Relaxed point defects in BeCd3Te4 (I-42m)

Each is one defect in a periodic cell, named by the atoms that it adds and removes. Nearby atoms may have rearranged, and its site needn't be the most stable one. Unless it was free, the lattice is the bulk crystal's, which may come from another functional.

Be in place of one Te atom (Be7Cd18Te23, charge -3, atomic moments summing to 0.5 μB), loosely relaxed in r2SCAN:
48
Lattice="3.1688 -9.5065 -6.2838 3.1688 9.5065 -6.2838 9.5065 -3.1688 6.2838" pbc="T T T"
Cd 6.756 2.573 -9.539
Cd 6.328 -3.096 -9.343
Te 8.174 -1.647 -7.761
Te 4.656 -4.591 -7.658
Te 4.59 1.792 -7.653
Be 9.484 -3.137 -6.286
Cd 6.346 -0.026 -6.306
Cd 6.096 -6.778 -5.882
Be 4.395 -8.237 -5.1
Te 8.068 -4.619 -4.933
Te 14.412 -4.574 -4.857
Te 8.115 1.76 -4.852
Te 4.587 -1.755 -4.829
Te 10.959 -1.729 -4.837
Te 4.57 4.639 -4.822
Cd 5.909 -8.859 -3.34
Cd 6.344 -3.266 -3.161
Cd 6.341 3.181 -3.153
Cd 9.445 -6.303 -3.146
Cd 12.728 -3.136 -3.1
Cd 3.185 -0.006 -3.082
Cd 9.513 -0.001 -3.123
Te 11.207 -11.254 -1.486
Te 4.97 1.432 -1.462
Te 7.779 -7.761 -1.388
Te 4.872 -4.946 -1.426
Te 11.257 -4.921 -1.428
Te 7.766 -1.475 -1.436
Te 1.373 -1.427 -1.447
Te 11.245 1.454 -1.422
Te 7.772 4.942 -1.445
Be 12.665 -12.597 0.002
Cd 9.59 -9.465 0.035
Be 12.671 -6.392 -0.001
Be 6.387 -6.277 0
Cd 9.518 -3.19 0.027
Cd 3.184 -3.119 -0.011
Be 6.291 -0.049 -0.03
Be 12.645 0.005 0.044
Cd 9.48 3.192 0.078
Te 7.714 1.402 1.443
Te 11.416 -7.883 1.512
Te 7.763 -4.902 1.497
Te 11.224 -1.411 1.491
Te 4.768 -1.28 1.458
Cd 9.626 -6.402 3.085
Cd 6.249 -3.035 3.064
Cd 9.502 0.08 3.216

One interstitial Be atom (Be17Cd48Te64, charge +2), relaxed in r2SCAN:
129
Lattice="0 -12.6754 -12.5677 -12.6754 0 -12.5677 12.6754 0 -12.5677" pbc="T T T"
Te -1.741 -10.926 -32.851
Be -3.162 -9.51 -31.422
Be 3.167 -9.511 -31.404
Te -4.559 -10.961 -29.991
Te 1.747 -10.946 -29.986
Te -1.696 -8.115 -30.003
Cd 0.037 -9.518 -28.275
Cd 6.33 -9.506 -28.256
Cd 3.187 -6.352 -28.258
Te -1.377 -11.316 -26.613
Te 4.902 -11.257 -26.56
Te 1.414 -7.761 -26.558
Te -7.756 -11.25 -26.545
Te -4.809 -7.732 -26.502
Te -1.528 -4.962 -26.503
Cd -3.171 -9.75 -25.15
Be -12.67 -12.659 -25.119
Be 6.324 -12.658 -25.114
Cd 3.182 -9.495 -25.144
Be -3.154 -6.357 -25.124
Be 0.05 -6.35 -25.11
Be 6.342 -6.346 -25.113
Cd 3.183 -3.197 -25.144
Te -4.796 -4.959 -23.756
Te 1.428 -11.252 -23.71
Te -11.236 -11.249 -23.701
Te 7.759 -11.248 -23.702
Te -7.768 -7.766 -23.701
Te 4.918 -7.773 -23.687
Te -1.536 -7.747 -23.75
Te 1.426 -4.928 -23.69
Te -4.952 -11.3 -23.645
Te -1.391 -1.393 -23.647
Cd 9.496 -12.639 -21.985
Cd -6.377 -9.509 -21.992
Cd 6.343 -9.514 -21.988
Cd 3.182 -6.349 -21.994
Cd 9.507 -6.346 -21.998
Cd 0.032 -3.179 -21.987
Cd 6.334 -3.184 -22
Cd 3.168 -0.006 -21.992
Cd 0.066 -9.657 -21.865
Cd -3.167 -6.356 -21.802
Te -1.796 -10.963 -20.256
Te -8.097 -10.935 -20.281
Te 4.586 -10.932 -20.281
Te -10.917 -8.1 -20.295
Te 1.749 -8.081 -20.27
Te 8.092 -8.094 -20.284
Te -8.088 -4.616 -20.282
Te -1.712 -4.572 -20.253
Te 4.574 -4.59 -20.29
Te 1.753 -1.752 -20.281
Te -4.555 -1.746 -20.271
Te -4.633 -8.125 -20.25
Cd 6.322 -6.353 -18.906
Be 9.495 -3.183 -18.853
Cd -0.001 -0.006 -18.868
Be -3.182 -9.514 -18.803
Be 3.171 -9.529 -18.822
Cd -0.001 -6.354 -18.821
Cd -6.348 -6.341 -18.826
Be -9.508 -3.168 -18.83
Be -3.167 -3.182 -18.812
Be 3.162 -3.177 -18.836
Te -4.617 -10.936 -17.402
Te 1.737 -10.946 -17.398
Te -8.09 -8.091 -17.4
Te -1.751 -8.092 -17.398
Te 4.599 -8.069 -17.399
Te -10.934 -4.632 -17.404
Te -4.594 -4.607 -17.402
Te 1.743 -4.6 -17.403
Te 8.03 -4.581 -17.436
Te -8.077 -1.755 -17.404
Te -1.731 -1.756 -17.414
Te 4.584 -1.742 -17.419
Cd 9.505 -6.348 -15.89
Cd 6.294 -9.62 -15.794
Cd -3.165 -12.638 -15.708
Cd -0.004 -9.512 -15.7
Cd -3.171 -6.346 -15.695
Cd 3.149 -6.34 -15.698
Cd -6.333 -3.182 -15.7
Cd -0.002 -3.181 -15.696
Cd 6.297 -3.174 -15.712
Cd -3.176 -0.056 -15.713
Cd -9.503 -0.011 -15.702
Cd 3.166 -0.006 -15.709
Te -1.419 -11.256 -13.989
Te -4.922 -7.761 -13.994
Te 1.407 -7.758 -13.999
Te -7.749 -4.93 -13.995
Te -1.422 -4.924 -13.998
Te 4.919 -4.93 -13.998
Te -11.256 -1.439 -13.975
Te -4.922 -1.433 -13.99
Te 1.429 -1.433 -13.996
Te 7.709 -1.382 -14.043
Cd -3.171 -9.502 -12.581
Cd 3.149 -9.494 -12.585
Be -0.011 -6.343 -12.551
Be 6.284 -6.344 -12.554
Cd -3.173 -3.189 -12.58
Cd 3.151 -3.197 -12.585
Cd 9.51 -2.947 -12.589
Be -6.348 -0.032 -12.551
Be 0.006 -0.038 -12.546
Te -1.429 -7.771 -11.129
Te -4.912 -4.92 -11.124
Te 1.417 -4.919 -11.127
Te 4.912 -1.452 -11.142
Te -7.779 -1.443 -11.128
Te -1.427 -1.447 -11.13
Cd 0 -9.51 -9.437
Cd 3.152 -6.347 -9.435
Cd -0.004 -3.181 -9.421
Cd -3.167 -0.059 -9.417
Cd 3.173 -0.014 -9.417
Cd 6.292 -3.084 -9.337
Te -1.757 -4.596 -7.715
Te -4.604 -1.765 -7.71
Te 1.747 -1.761 -7.713
Cd 0.009 -6.342 -6.339
Cd -6.343 -0.004 -6.299
Cd 0.005 -0.018 -6.285
Cd 6.327 -0.012 -6.298
Te -1.782 -1.74 -4.846
Cd 0.056 -3.077 -3.227

Te in place of one Cd atom (Be16Cd47Te65, charge +2), relaxed in r2SCAN:
128
Lattice="0 -12.6754 -12.5677 -12.6754 0 -12.5677 12.6754 0 -12.5677" pbc="T T T"
Te -1.816 -10.855 -32.909
Te 0.003 -12.671 -31.379
Be -3.209 -9.467 -31.301
Te -4.627 -10.933 -29.967
Te -1.742 -8.051 -29.962
Te 1.877 -10.799 -29.912
Cd -3.225 -12.623 -28.226
Cd -0.051 -9.452 -28.219
Te -7.757 -11.258 -26.567
Te -1.419 -11.257 -26.559
Te 4.929 -11.242 -26.556
Te -4.922 -7.754 -26.56
Te 1.433 -7.746 -26.556
Te -1.418 -4.915 -26.565
Be -6.337 -12.664 -25.118
Cd -3.177 -9.498 -25.143
Cd 3.166 -9.508 -25.129
Be -6.338 -6.336 -25.115
Be -0.011 -6.336 -25.116
Be 6.338 -6.336 -25.124
Te -11.242 -11.246 -23.716
Te -4.905 -11.248 -23.698
Te 1.425 -11.247 -23.691
Te 7.76 -11.232 -23.7
Te -7.762 -7.766 -23.698
Te -1.429 -7.769 -23.699
Te 4.914 -7.758 -23.688
Te -4.912 -4.909 -23.698
Te 1.444 -4.914 -23.699
Te -1.43 -1.428 -23.716
Cd -9.435 -12.596 -22.051
Cd -0.075 -3.231 -22.052
Cd -3.165 -12.668 -21.988
Cd -6.31 -9.487 -22.012
Cd -0.009 -9.508 -21.991
Cd 6.32 -9.51 -21.984
Cd -3.187 -6.36 -22.011
Cd 3.167 -6.352 -21.979
Te -8.052 -10.915 -20.293
Te -1.751 -10.923 -20.281
Te 4.581 -10.923 -20.284
Te -10.918 -8.053 -20.295
Te -4.585 -8.086 -20.276
Te 1.75 -8.091 -20.284
Te 8.115 -8.116 -20.289
Te -8.09 -4.585 -20.275
Te -1.758 -4.618 -20.295
Te 4.559 -4.553 -20.286
Te -4.623 -1.755 -20.297
Te 1.818 -1.811 -20.335
Cd -6.31 -12.672 -18.864
Be -9.439 -9.437 -18.932
Cd -0.001 -6.36 -18.868
Cd -6.336 -6.336 -18.881
Be -3.236 -3.232 -18.933
Be -3.164 -9.508 -18.837
Be 3.163 -9.51 -18.837
Cd 6.337 -6.337 -18.835
Be -9.511 -3.164 -18.837
Be 9.511 -3.163 -18.836
Be 3.21 -3.203 -18.728
Te -4.59 -10.934 -17.412
Te 1.742 -10.932 -17.416
Te -8.082 -8.083 -17.409
Te -1.738 -8.083 -17.413
Te 4.599 -8.075 -17.425
Te -10.935 -4.59 -17.412
Te -4.59 -4.589 -17.409
Te 1.742 -4.623 -17.397
Te 8.075 -4.598 -17.424
Te -8.084 -1.74 -17.412
Te 4.627 -1.736 -17.392
Te -1.873 -1.872 -17.347
Cd 3.168 -12.667 -15.714
Cd -6.325 -9.513 -15.717
Cd 0.01 -9.508 -15.712
Cd 6.321 -9.488 -15.685
Cd 3.188 -6.354 -15.687
Cd -9.513 -6.327 -15.72
Cd -3.16 -6.348 -15.721
Cd 9.487 -6.319 -15.684
Cd -6.347 -3.16 -15.719
Cd 0.051 -3.223 -15.655
Cd 6.355 -3.187 -15.683
Cd 12.667 -3.167 -15.711
Cd 3.223 -0.049 -15.651
Cd 9.509 -0.009 -15.712
Te -1.416 -11.257 -14.009
Te 1.417 -7.756 -13.999
Te -4.922 -7.749 -14.014
Te -7.751 -4.922 -14.015
Te -1.433 -4.928 -13.99
Te 4.92 -4.92 -13.993
Te -11.259 -1.416 -14.008
Te -4.928 -1.431 -13.99
Te 1.417 -1.416 -13.991
Te 7.756 -1.416 -13.998
Cd -3.169 -9.507 -12.616
Cd 3.185 -9.491 -12.599
Be 0.011 -6.335 -12.551
Cd -9.506 -3.169 -12.615
Cd -3.165 -3.164 -12.564
Cd 3.177 -3.175 -12.576
Cd 9.49 -3.182 -12.596
Be -0.002 0 -12.534
Be 6.337 -0.009 -12.548
Te -1.441 -7.761 -11.136
Te -4.912 -4.914 -11.124
Te 1.431 -4.905 -11.132
Te -7.759 -1.443 -11.135
Te -1.428 -1.426 -11.122
Te 4.905 -1.427 -11.131
Cd 0.08 -9.441 -9.488
Cd 9.441 -0.075 -9.483
Cd -3.162 -6.323 -9.415
Cd 3.191 -6.314 -9.444
Cd -6.319 -3.165 -9.418
Cd 0.008 -3.167 -9.425
Cd 6.312 -3.188 -9.446
Cd 3.165 -0.008 -9.423
Te -1.75 -4.582 -7.715
Te 1.751 -1.751 -7.715
Te -4.583 -1.749 -7.715
Cd 0.001 -6.312 -6.297
Cd 0 0 -6.303
Cd 6.31 -0.001 -6.301
Te -1.742 -1.742 -4.848
Be 0.001 0.001 -0.005

One interstitial Cd atom (Be16Cd49Te64, charge +2), relaxed in r2SCAN:
129
Lattice="0 -12.6754 -12.5677 -12.6754 0 -12.5677 12.6754 0 -12.5677" pbc="T T T"
Te -1.719 -10.902 -32.805
Cd 0.005 -12.669 -31.384
Be 3.166 -9.51 -31.388
Te -4.587 -10.936 -29.954
Te 1.746 -10.93 -29.951
Te -1.74 -8.083 -29.974
Cd -0.003 -9.503 -28.263
Cd 6.339 -9.517 -28.263
Cd 3.16 -6.339 -28.266
Te -7.757 -11.26 -26.562
Te -1.419 -11.262 -26.571
Te 4.92 -11.262 -26.556
Te -4.909 -7.758 -26.567
Te 1.412 -7.754 -26.556
Te -1.402 -4.944 -26.595
Cd -3.179 -9.541 -25.153
Cd 3.163 -9.511 -25.153
Be -0.001 -6.343 -25.106
Be 6.338 -6.335 -25.115
Te -11.248 -11.25 -23.687
Te -4.911 -11.258 -23.684
Te 1.421 -11.255 -23.711
Te 7.759 -11.236 -23.709
Te -7.774 -7.773 -23.687
Te -1.429 -7.784 -23.71
Te 4.908 -7.77 -23.71
Te -4.914 -4.914 -23.653
Te 1.441 -4.918 -23.708
Te -1.43 -1.436 -23.654
Cd -3.175 -3.17 -22.177
Cd 9.497 -12.52 -21.953
Cd -6.346 -9.531 -21.994
Cd -0.018 -9.541 -22.004
Cd 6.347 -9.481 -22.001
Cd -3.167 -6.505 -21.952
Cd 3.199 -6.331 -21.998
Cd 9.499 -6.332 -21.981
Cd 0.159 -3.184 -21.951
Cd 6.344 -3.176 -21.985
Te -8.094 -10.925 -20.274
Te -1.756 -10.929 -20.277
Te 4.553 -10.899 -20.331
Te -10.926 -8.094 -20.273
Te 1.773 -8.119 -20.334
Te 8.086 -8.09 -20.277
Te 4.586 -4.587 -20.277
Te -4.63 -8.119 -20.236
Te -8.122 -4.627 -20.235
Te -1.709 -4.642 -20.218
Te -4.644 -1.703 -20.217
Te 1.773 -1.719 -20.236
Cd 6.334 -6.341 -18.868
Be -3.17 -9.533 -18.823
Be 3.162 -9.509 -18.837
Be 9.495 -9.489 -18.823
Cd -6.352 -6.35 -18.813
Be -3.175 -3.172 -18.754
Be 3.185 -3.179 -18.822
Be 9.502 -3.171 -18.84
Cd 6.177 -12.524 -18.729
Cd 0.15 -6.497 -18.729
Te -4.607 -10.943 -17.405
Te 1.736 -10.936 -17.415
Te -8.089 -8.092 -17.382
Te -1.761 -8.084 -17.388
Te 4.592 -8.083 -17.419
Te -10.942 -4.608 -17.406
Te -4.605 -4.603 -17.39
Te 1.737 -4.587 -17.387
Te 8.075 -4.599 -17.421
Te -8.086 -1.761 -17.388
Te -1.742 -1.743 -17.391
Te 4.593 -1.74 -17.405
Cd 3.163 -12.669 -15.704
Cd 0.004 -9.51 -15.701
Cd 6.323 -9.504 -15.702
Cd 3.171 -6.351 -15.703
Cd -3.17 -6.326 -15.68
Cd 9.496 -6.34 -15.736
Cd -6.328 -3.169 -15.677
Cd -0.018 -3.175 -15.677
Cd 6.335 -3.179 -15.734
Cd -3.175 -0.018 -15.681
Cd 3.174 -0.004 -15.697
Te -1.436 -11.258 -13.998
Te -4.925 -7.756 -14.001
Te 1.414 -7.756 -13.993
Te -7.758 -4.924 -14
Te -1.424 -4.921 -13.979
Te 4.914 -4.904 -14
Te -11.259 -1.435 -13.998
Te -4.922 -1.422 -13.979
Te 1.413 -1.418 -14.002
Te 7.729 -1.401 -14.027
Cd 9.503 -3.171 -12.797
Be 0.088 -12.586 -12.648
Cd -3.168 -9.481 -12.582
Cd 3.163 -9.511 -12.6
Be 6.238 -6.434 -12.649
Cd -9.482 -3.167 -12.582
Cd -3.175 -3.173 -12.559
Cd 3.132 -3.179 -12.582
Be -0.006 -6.341 -12.536
Be -6.342 -0.004 -12.536
Be -0.011 -0.009 -12.549
Be 6.33 -0.001 -12.538
Te -1.435 -7.764 -11.115
Te -4.916 -4.917 -11.121
Te 1.416 -4.912 -11.114
Te -7.764 -1.436 -11.117
Te -1.431 -1.429 -11.125
Te 4.889 -1.428 -11.141
Cd 0.002 -9.492 -9.425
Cd 3.145 -6.347 -9.422
Cd -0.013 -3.166 -9.417
Cd 6.17 -3.167 -9.385
Cd -9.49 0 -9.422
Cd -3.167 -0.012 -9.415
Cd 3.135 -0.016 -9.431
Te -1.754 -4.589 -7.711
Te -4.591 -1.753 -7.712
Te 1.742 -1.753 -7.709
Cd -0.008 -6.341 -6.307
Be 3.139 -3.167 -6.255
Cd -6.341 -0.008 -6.306
Cd -0.004 -0.002 -6.296
Te -1.745 -1.747 -4.852
Cd -0.003 -3.166 -3.163
Cd -3.164 -0.006 -3.165

Te in place of one Be atom (Be15Cd48Te65, charge +2), relaxed in r2SCAN:
128
Lattice="0 -12.6754 -12.5677 -12.6754 0 -12.5677 12.6754 0 -12.5677" pbc="T T T"
Te -1.757 -10.929 -32.801
Be -3.188 -9.495 -31.379
Be 3.163 -9.512 -31.385
Te -4.599 -10.939 -29.966
Te 1.743 -10.935 -29.964
Te -1.744 -8.083 -29.968
Cd -3.166 -12.674 -28.266
Cd -0.008 -9.514 -28.266
Cd 6.31 -9.515 -28.276
Cd 3.156 -6.369 -28.281
Te -1.419 -11.261 -26.563
Te 4.917 -11.258 -26.566
Te -7.74 -11.247 -26.565
Te -4.92 -7.758 -26.559
Te 1.414 -7.76 -26.566
Te -1.435 -4.937 -26.566
Cd -3.169 -9.516 -25.159
Cd 3.163 -9.511 -25.146
Cd 9.393 -9.393 -25.074
Be -0.004 -6.358 -25.124
Be -6.339 -6.34 -25.124
Be 6.339 -6.341 -25.12
Cd 3.28 -3.297 -25.079
Te -4.911 -11.258 -23.703
Te 1.428 -11.251 -23.703
Te 7.753 -11.24 -23.699
Te -1.428 -7.771 -23.703
Te 4.913 -7.769 -23.708
Te -7.731 -7.734 -23.654
Te -4.946 -4.947 -23.66
Te 1.439 -4.934 -23.698
Te -10.991 -11 -23.412
Te -1.687 -1.702 -23.409
Cd 3.167 -12.673 -22.004
Cd -6.311 -9.521 -21.996
Cd 0.007 -9.512 -22.006
Cd 6.327 -9.482 -21.983
Cd -3.157 -6.358 -21.998
Cd 3.204 -6.356 -21.98
Cd 9.482 -6.326 -21.979
Cd 6.351 -3.2 -21.985
Cd 9.367 -12.588 -21.857
Cd 12.576 -9.374 -21.854
Cd 0.108 -3.317 -21.853
Cd 3.312 -0.105 -21.858
Te -8.057 -10.902 -20.253
Te -1.756 -10.923 -20.306
Te 4.59 -10.926 -20.3
Te -10.904 -8.057 -20.25
Te -4.587 -8.085 -20.292
Te 1.754 -8.089 -20.301
Te 8.086 -8.088 -20.278
Te -8.087 -4.59 -20.285
Te 4.589 -4.59 -20.278
Te -1.774 -4.623 -20.249
Te -4.626 -1.781 -20.247
Te 1.755 -1.755 -20.23
Cd 6.339 -12.647 -18.869
Be -3.169 -9.507 -18.869
Be 3.188 -9.492 -18.869
Cd -6.337 -6.34 -18.872
Cd 0.036 -6.335 -18.872
Cd 6.339 -6.339 -18.866
Cd 12.641 -6.342 -18.869
Be 9.487 -3.184 -18.866
Cd 6.335 -0.031 -18.872
Be -3.164 -3.168 -18.815
Be 3.188 -3.187 -18.807
Cd -0.002 -0.004 -18.805
Te -4.638 -10.902 -17.458
Te 1.745 -10.936 -17.472
Te -1.769 -8.041 -17.456
Te -10.909 -4.635 -17.452
Te -8.043 -1.774 -17.451
Te -8.078 -8.079 -17.42
Te 4.6 -8.08 -17.42
Te -4.597 -4.602 -17.419
Te 1.746 -4.603 -17.397
Te 8.078 -4.6 -17.42
Te -1.742 -1.749 -17.391
Te 4.601 -1.742 -17.399
Cd 3.326 -12.567 -15.858
Cd 0.118 -9.343 -15.867
Cd 12.561 -3.327 -15.858
Cd 9.354 -0.093 -15.855
Cd 6.353 -9.481 -15.719
Cd 9.477 -6.357 -15.723
Cd -3.159 -6.314 -15.709
Cd 3.2 -6.329 -15.717
Cd -6.31 -3.166 -15.709
Cd 0.01 -3.171 -15.696
Cd 6.325 -3.198 -15.72
Cd 3.166 -0.009 -15.699
Te -1.65 -11.008 -14.307
Te -11.021 -1.659 -14.302
Te -4.95 -7.726 -14.04
Te 1.435 -7.745 -13.995
Te -7.724 -4.959 -14.045
Te -1.415 -4.923 -13.997
Te 4.921 -4.92 -13.992
Te -4.919 -1.423 -13.997
Te 1.418 -1.419 -13.996
Te 7.742 -1.427 -14.003
Cd 9.377 -3.294 -12.659
Cd 3.296 -9.389 -12.648
Be 0.002 -6.328 -12.554
Cd -3.163 -3.17 -12.577
Cd 3.166 -3.167 -12.592
Be -6.325 -0.008 -12.556
Be -0.001 -0.002 -12.555
Be 6.323 0.001 -12.557
Te 12.667 -0.01 -12.576
Te -1.438 -7.754 -11.128
Te -4.909 -4.915 -11.139
Te 1.428 -4.912 -11.135
Te -7.754 -1.448 -11.135
Te -1.427 -1.43 -11.135
Te 4.909 -1.425 -11.136
Cd 3.159 -6.316 -9.424
Cd -0.006 -3.171 -9.439
Cd 6.312 -3.163 -9.432
Cd -3.166 -0.011 -9.438
Te -1.753 -4.588 -7.729
Te -4.591 -1.753 -7.733
Te 1.753 -1.757 -7.738
Cd -0.004 -0.005 -6.367
Be 3.165 -3.169 -6.298
Te -1.75 -1.74 -4.896

One Be vacancy (Be15Cd48Te64, charge -2), relaxed in r2SCAN:
127
Lattice="0 -12.6754 -12.5677 -12.6754 0 -12.5677 12.6754 0 -12.5677" pbc="T T T"
Te -1.758 -10.925 -32.893
Be -3.155 -9.523 -31.425
Be 3.175 -9.501 -31.4
Te -4.597 -10.933 -29.983
Te 1.735 -10.942 -29.991
Te -1.744 -8.082 -29.983
Cd 3.173 -12.671 -28.285
Cd -6.362 -9.54 -28.26
Cd 0.006 -9.506 -28.283
Cd -3.146 -6.324 -28.263
Te -7.782 -11.275 -26.571
Te -1.423 -11.258 -26.571
Te 4.919 -11.255 -26.571
Te -4.925 -7.759 -26.582
Te 1.418 -7.757 -26.57
Te -1.413 -4.904 -26.571
Cd 3.174 -9.501 -25.159
Cd -3.181 -9.503 -25.148
Be -6.34 -6.34 -25.128
Be -0.004 -6.322 -25.124
Be 6.336 -6.341 -25.122
Cd -3.132 -3.129 -25.056
Cd -9.545 -9.554 -25.046
Te -11.271 -11.28 -23.744
Te -4.914 -11.25 -23.699
Te 7.791 -11.26 -23.704
Te 1.429 -11.248 -23.698
Te -7.758 -7.763 -23.705
Te -1.434 -7.769 -23.699
Te 4.91 -7.769 -23.688
Te -4.918 -4.918 -23.708
Te 1.414 -4.892 -23.701
Te -1.407 -1.413 -23.739
Cd -3.174 -12.672 -21.989
Cd -9.553 -12.593 -22.04
Cd -12.581 -9.564 -22.04
Cd -6.356 -9.511 -21.996
Cd -0.007 -9.506 -21.99
Cd 6.36 -9.538 -22.016
Cd -9.505 -6.358 -21.994
Cd -3.173 -6.323 -21.998
Cd 3.143 -6.321 -22.015
Cd -6.322 -3.173 -21.997
Cd -0.099 -3.132 -22.035
Cd -3.123 -0.099 -22.038
Te -8.086 -10.925 -20.272
Te -1.747 -10.932 -20.279
Te 4.586 -10.922 -20.286
Te -10.923 -8.085 -20.271
Te -4.594 -8.086 -20.303
Te 1.752 -8.09 -20.286
Te 8.089 -8.093 -20.29
Te -8.087 -4.592 -20.301
Te -1.761 -4.6 -20.267
Te 4.584 -4.589 -20.289
Te -4.598 -1.758 -20.269
Te 1.753 -1.763 -20.327
Cd -6.34 -12.674 -18.87
Be -3.18 -9.5 -18.85
Cd -6.34 -6.339 -18.871
Cd -0.006 -6.342 -18.865
Cd 6.337 -6.341 -18.871
Be 3.153 -3.159 -18.856
Cd 0 -0.005 -18.938
Be 3.152 -9.523 -18.825
Be -9.501 -3.178 -18.849
Be -3.182 -3.18 -18.829
Be 9.517 -3.158 -18.825
Te -4.607 -10.929 -17.429
Te 1.743 -10.934 -17.38
Te -8.074 -8.074 -17.404
Te -1.748 -8.078 -17.427
Te 4.594 -8.085 -17.414
Te -10.931 -4.605 -17.428
Te -4.607 -4.606 -17.398
Te 1.744 -4.6 -17.414
Te 8.078 -4.598 -17.413
Te -8.078 -1.748 -17.426
Te -1.737 -1.74 -17.422
Te 4.595 -1.748 -17.415
Cd -3.122 -12.579 -15.673
Cd -0.095 -9.562 -15.666
Cd -6.325 -9.502 -15.707
Cd -3.175 -6.358 -15.709
Cd 3.139 -6.366 -15.692
Cd -9.505 -6.326 -15.71
Cd -6.359 -3.176 -15.706
Cd -0.007 -3.177 -15.715
Cd -12.587 -3.125 -15.67
Cd 6.356 -3.146 -15.692
Cd -9.567 -0.1 -15.667
Cd -3.175 -0.011 -15.717
Te -1.379 -11.304 -13.959
Te -4.924 -7.756 -13.99
Te 1.407 -7.785 -13.997
Te -7.757 -4.927 -13.991
Te -1.422 -4.925 -14.004
Te 4.918 -4.925 -14.015
Te -11.31 -1.382 -13.959
Te -4.923 -1.425 -14.004
Te 1.419 -1.423 -14.003
Te 7.774 -1.408 -14.004
Cd -3.118 -9.557 -12.694
Cd -9.565 -3.127 -12.699
Be 0 -6.361 -12.556
Cd -3.178 -3.181 -12.593
Cd 3.177 -3.178 -12.581
Be -6.361 -0.006 -12.557
Be -0.002 -0.003 -12.556
Be 6.356 0 -12.557
Te -1.415 -7.795 -11.134
Te -4.91 -4.916 -11.121
Te 1.431 -4.913 -11.131
Te -7.792 -1.428 -11.138
Te -1.432 -1.434 -11.13
Te 4.91 -1.432 -11.132
Cd -3.14 -6.364 -9.447
Cd 0.006 -3.176 -9.422
Cd -6.359 -3.148 -9.449
Cd 3.173 -0.009 -9.42
Te -1.756 -4.589 -7.719
Te -4.59 -1.757 -7.72
Te 1.743 -1.745 -7.711
Cd 0.003 -6.34 -6.303
Cd 6.334 -0.007 -6.299
Cd -0.006 -0.005 -6.233
Te -1.752 -1.75 -4.81
